Relaxed surfaces of Ca6HfO8 (Fm-3m)

Miller indices refer to the conventional cell with roughly a = 9.5 Å. A slab's termination, or an adsorbate's site, needn't be the most stable one. Unless it was free, the lattice is the bulk crystal's, which may come from another functional.

A (100) slab (18 Ca, 3 Hf and 24 O atoms), relaxed in r2SCAN+rVV10 with the first 15 atoms held:
45
Lattice="6.7164 0 0 0 6.7164 0 0 0 27.1716" pbc="T T F"
O 3.358 3.358 12.259
O 3.358 0 12.538
Ca 1.679 1.679 12.538
Ca 5.037 1.679 12.538
O 0 3.358 12.538
Ca 1.679 5.037 12.538
Ca 5.037 5.037 12.538
O 0 0 12.816
Hf 0 0 14.912
Ca 3.358 0 14.912
O 1.482 1.482 14.912
O 5.234 1.482 14.912
Ca 0 3.358 14.912
O 1.482 5.234 14.912
O 5.234 5.234 14.912
O 0 0 7.577
O 3.358 0 7.873
Ca 1.625 1.625 7.851
Ca 5.092 1.625 7.851
O 0 3.358 7.873
Ca 1.625 5.092 7.851
Ca 5.092 5.092 7.851
O 3.358 3.358 8.025
Hf 3.358 3.358 10.144
Ca 3.358 0 10.176
O 1.878 1.878 10.163
O 4.838 1.878 10.163
Ca 0 3.358 10.176
O 1.878 4.838 10.163
O 4.838 4.838 10.163
O 0 0 17.003
O 3.358 0 17.317
Ca 1.658 1.658 17.298
Ca 5.058 1.658 17.298
O 0 3.358 17.317
Ca 1.658 5.058 17.298
Ca 5.058 5.058 17.298
O 3.358 3.358 17.498
Hf 3.358 3.358 19.472
O 1.908 1.908 19.609
O 4.808 1.908 19.609
O 1.908 4.808 19.609
O 4.808 4.808 19.609
Ca 3.358 0 19.729
Ca 0 3.358 19.729

A (211) slab (36 Ca, 6 Hf and 48 O atoms), relaxed in r2SCAN+rVV10:
90
Lattice="6.7164 0 0 0 16.4519 0 0 0 26.6532" pbc="T T F"
Ca 4.976 11.187 7.651
O 1.869 15.392 7.661
Ca 5.219 3.354 7.776
O 4.963 15.361 7.807
O 6.5 5.113 8.166
Ca 0.071 0.033 8.427
Hf 3.376 16.342 8.497
O 3.491 12.264 8.609
O 3.495 4.285 8.659
Ca 0.136 8.161 8.74
O 6.592 12.16 8.681
O 4.851 1.463 9.011
Ca 1.687 13.569 9.005
O 5.285 9.64 9.324
O 1.932 1.173 9.384
Ca 5.024 13.766 9.423
Ca 1.612 5.24 9.451
Ca 4.935 5.633 9.667
O 1.453 9.572 9.683
O 3.407 15.284 10.173
Ca 3.294 2.716 10.312
Ca 3.296 10.919 10.372
Hf 0.022 10.958 10.373
O 0.02 15.115 10.375
O 6.697 6.932 10.542
O 3.264 6.749 10.728
O 1.474 12.125 11.173
Ca 5.098 0.068 11.32
O 5.241 12.096 11.258
Ca 1.705 16.416 11.318
O 1.837 4.283 11.535
Ca 4.994 8.253 11.507
O 4.84 4.328 11.56
Ca 1.645 8.212 11.57
O 6.648 9.767 12.131
Ca 0.044 13.706 12.217
O 3.387 1.377 12.318
Hf 3.322 5.482 12.424
O 3.349 9.593 12.419
Ca 6.706 5.498 12.456
O 6.711 1.231 12.555
O 4.817 6.716 13.25
Ca 1.669 2.72 13.319
Ca 5.027 2.764 13.334
O 1.867 6.669 13.345
Ca 1.655 10.945 13.345
Ca 5.013 10.991 13.308
O 5.225 15.267 13.309
O 1.459 15.22 13.404
O 3.353 4.253 14.098
Hf 6.68 0.002 14.229
O 6.708 12.343 14.234
Ca 3.348 16.438 14.197
O 0.029 4.106 14.335
Ca 3.402 8.23 14.436
O 3.29 12.169 14.522
O 1.481 1.156 15.094
O 5.195 1.201 15.118
Ca 1.636 13.683 15.146
Ca 5.003 13.724 15.083
Ca 1.74 5.416 15.334
Ca 5.063 5.52 15.335
O 1.883 9.839 15.396
O 4.832 9.811 15.48
O 6.622 15.187 15.925
O 3.339 15.004 16.111
Ca 6.652 2.768 16.341
O 3.379 6.821 16.279
Hf 3.38 10.977 16.28
Ca 6.654 11.017 16.281
O 0.049 6.652 16.481
O 4.811 12.364 16.97
Ca 1.577 16.302 16.986
Ca 4.97 0.244 17.202
Ca 1.666 8.17 17.231
O 5.29 4.311 17.269
O 1.927 12.296 17.329
O 1.492 4.021 17.643
Ca 5.046 8.367 17.648
Ca 3.494 13.775 17.914
O 0.137 1.199 17.995
O 0.132 9.672 18.044
O 3.234 9.776 17.972
Ca 3.429 5.451 18.226
Hf 0.018 5.594 18.156
O 3.141 0.371 18.488
O 1.605 6.575 18.846
Ca 1.861 2.13 18.877
O 5.227 6.543 18.993
Ca 1.618 10.749 19.002

A (210) slab (30 Ca, 5 Hf and 40 O atoms), relaxed in r2SCAN+rVV10 with the first 30 atoms held:
75
Lattice="9.4985 0 0 -4.7492 10.6196 0 0 0 24.9513" pbc="T T F"
O 4.749 3.999 10.82
Ca 2.375 4.248 10.945
Ca 7.124 4.248 10.945
O -2.375 9.558 10.945
Ca 0 9.558 10.945
O 2.375 9.558 10.945
Ca 4.749 9.558 10.945
O 0 4.497 11.069
O 4.749 1.186 11.758
Ca 2.375 1.062 12.007
Ca 7.124 1.062 12.007
O -2.096 6.372 12.007
Hf 0 6.372 12.007
O 2.096 6.372 12.007
O 0 0.937 12.256
O 0 8.247 12.944
Ca 0 3.186 13.069
O 2.375 3.186 13.069
Ca 4.749 3.186 13.069
O 7.124 3.186 13.069
Ca -2.375 8.496 13.069
Ca 2.375 8.496 13.069
O 4.749 8.745 13.193
O 0 5.434 13.882
Hf 0 0 14.131
O 2.096 0 14.131
O 7.402 0 14.131
Ca -2.375 5.31 14.131
Ca 2.375 5.31 14.131
O 4.749 5.185 14.38
O 0 3.547 7.59
Ca 2.188 3.308 7.848
Ca 7.31 3.308 7.848
O -2.778 8.617 7.758
O 2.778 8.617 7.758
Hf 4.749 8.7 7.947
O 4.749 3.198 8.025
Ca 0 5.345 8.817
O 4.749 10.404 8.813
Ca -2.274 10.556 8.816
Ca 2.274 10.556 8.816
Ca 4.749 5.249 8.929
O 2.388 5.256 8.915
O 7.111 5.256 8.915
O 4.749 0.2 9.029
O 4.749 7.572 9.553
Ca -2.32 7.406 9.746
Ca 2.32 7.406 9.746
O 2.642 2.095 9.771
Hf 4.749 2.113 9.779
O 6.856 2.095 9.771
O 0 7.328 10.101
O 0 1.854 15.118
Ca 2.365 2.158 15.332
Ca 7.133 2.158 15.332
O -2.394 7.388 15.297
O 2.394 7.388 15.297
Ca 0 7.459 15.307
Ca 4.749 7.481 15.327
O 4.749 2.387 15.522
O 4.749 9.676 16.034
Ca -2.256 9.609 16.149
Ca 2.256 9.609 16.149
O 2.699 4.272 16.173
O 6.799 4.272 16.173
Hf 4.749 4.369 16.15
O 0 9.546 16.344
O 2.342 0.917 17.228
O 7.156 0.917 17.228
Ca 0 0.971 17.249
O 4.749 6.059 17.247
Ca 4.749 0.884 17.266
Ca -2.141 6.07 17.287
Ca 2.141 6.07 17.287
O 0 6.354 17.278

A (100) slab (30 Ca, 5 Hf and 40 O atoms), relaxed in r2SCAN+rVV10 with the first 30 atoms held:
75
Lattice="6.7164 0 0 0 6.7164 0 0 0 36.67" pbc="T T F"
Hf 0 0 14.912
Ca 3.358 0 14.912
O 1.482 1.482 14.912
O 5.234 1.482 14.912
Ca 0 3.358 14.912
O 1.482 5.234 14.912
O 5.234 5.234 14.912
O 0 0 17.008
O 3.358 0 17.287
Ca 1.679 1.679 17.287
Ca 5.037 1.679 17.287
O 0 3.358 17.287
Ca 1.679 5.037 17.287
Ca 5.037 5.037 17.287
O 3.358 3.358 17.565
Ca 3.358 0 19.662
O 1.876 1.876 19.662
O 4.84 1.876 19.662
Ca 0 3.358 19.662
Hf 3.358 3.358 19.662
O 1.876 4.84 19.662
O 4.84 4.84 19.662
O 3.358 3.358 21.758
O 3.358 0 22.036
Ca 1.679 1.679 22.036
Ca 5.037 1.679 22.036
O 0 3.358 22.036
Ca 1.679 5.037 22.036
Ca 5.037 5.037 22.036
O 0 0 22.315
O 0 0 7.568
Ca 1.624 1.624 7.846
Ca 5.093 1.624 7.846
Ca 1.624 5.093 7.846
Ca 5.093 5.093 7.846
O 3.358 0 7.874
O 0 3.358 7.874
O 3.358 3.358 8.013
Hf 3.358 3.358 10.133
Ca 3.358 0 10.175
O 1.877 1.877 10.159
O 4.839 1.877 10.159
Ca 0 3.358 10.175
O 1.877 4.839 10.159
O 4.839 4.839 10.159
O 3.358 3.358 12.234
O 3.358 0 12.549
Ca 1.681 1.681 12.537
Ca 5.035 1.681 12.537
O 0 3.358 12.549
Ca 1.681 5.035 12.537
Ca 5.035 5.035 12.537
O 0 0 12.814
Hf 0 0 24.4
Ca 3.358 0 24.422
O 1.481 1.481 24.41
O 5.235 1.481 24.41
Ca 0 3.358 24.422
O 1.481 5.235 24.41
O 5.235 5.235 24.41
O 0 0 26.5
O 3.358 0 26.817
Ca 1.656 1.656 26.797
Ca 5.06 1.656 26.797
O 0 3.358 26.817
Ca 1.656 5.06 26.797
Ca 5.06 5.06 26.797
O 3.358 3.358 26.996
Hf 3.358 3.358 28.968
O 1.908 1.908 29.108
O 4.808 1.908 29.108
O 1.908 4.808 29.108
O 4.808 4.808 29.108
Ca 3.358 0 29.228
Ca 0 3.358 29.228
